Relaxed structures: ScV2N2Br

One point defect at a time was put into ScV2N2Br: N vacancy; Br vacancy; Br interstitial. The perfect cell has 24 atoms. Its lattice was held, and the atoms relaxed.

ScV2N2Br (P-6m2), relaxed in PBEsol (VASP):
{"group": "P-6m2", "cell": {"a": 3.072, "c": 9.289}, "sites": [["Br", "1e", "2/3", "1/3", 0], ["N", "2h", "1/3", "2/3", 0.3472], ["Sc", "1b", 0, 0, 0.5], ["V", "2i", "2/3", "1/3", 0.2529]]}

A neutral N vacancy in ScV2N2Br (P-6m2), 24-atom cell, spin-polarized, relaxed in PBEsol (VASP):
{"group": "P3m1", "cell": {"a": 6.145, "c": 9.289}, "sites": [["Br", "1b", "1/3", "2/3", 0.0023], ["Br", "3d", 0.3332, 0.1666, 0.9983], ["N", "1a", 0, 0, 0.6381], ["N", "3d", 0.0007, 0.5003, 0.6546], ["N", "3d", 0.002, 0.501, 0.3501], ["Sc", "1c", "2/3", "1/3", 0.5052], ["Sc", "3d", 0.1693, 0.3385, 0.502], ["V", "1b", "1/3", "2/3", 0.2546], ["V", "1b", "1/3", "2/3", 0.7505], ["V", "3d", 0.3263, 0.1631, 0.7478], ["V", "3d", 0.3643, 0.1822, 0.2479]]}

A neutral Br vacancy in ScV2N2Br (P-6m2), 24-atom cell, spin-polarized, relaxed in PBEsol (VASP):
23
Lattice="6.1446 0 0 -3.0723 5.3213 0 0 0 9.2888" pbc="T T T"
Br 1.454 4.321 0.029
Br 4.527 2.547 0.376
V -0.126 1.686 2.371
V 3.034 1.686 2.371
V -1.618 4.27 2.371
V 1.454 4.321 2.373
N 1.454 0.774 3.096
N 4.527 0.764 3.275
N -0.073 3.439 3.275
N 2.982 3.439 3.275
Sc 4.527 2.547 4.686
Sc 1.454 2.555 4.651
Sc -0.076 5.205 4.651
Sc 2.984 5.205 4.651
N 1.454 0.774 5.965
N 4.527 0.791 6.123
N -0.097 3.426 6.123
N 3.006 3.426 6.123
V -0.033 1.632 6.959
V 2.942 1.632 6.959
V 1.454 4.321 6.955
V -1.618 4.377 6.959
Br 1.454 0.774 8.92

A neutral Br interstitial in ScV2N2Br (P-6m2), 24-atom cell, spin-polarized, relaxed in PBEsol (VASP):
{"group": "P3m1", "cell": {"a": 6.145, "c": 9.289}, "sites": [["Br", "1a", 0, 0, 0.8761], ["Br", "1c", "2/3", "1/3", 0.9172], ["Br", "3d", 0.177, 0.354, 0.0729], ["N", "1a", 0, 0, 0.3464], ["N", "1a", 0, 0, 0.6161], ["N", "3d", 0.0061, 0.503, 0.6336], ["N", "3d", 0.5062, 0.0125, 0.3416], ["Sc", "1c", "2/3", "1/3", 0.4818], ["Sc", "3d", 0.1678, 0.3355, 0.487], ["V", "1b", "1/3", "2/3", 0.2616], ["V", "1b", "1/3", "2/3", 0.7277], ["V", "3d", 0.3226, 0.1613, 0.2517], ["V", "3d", 0.3419, 0.171, 0.72]]}
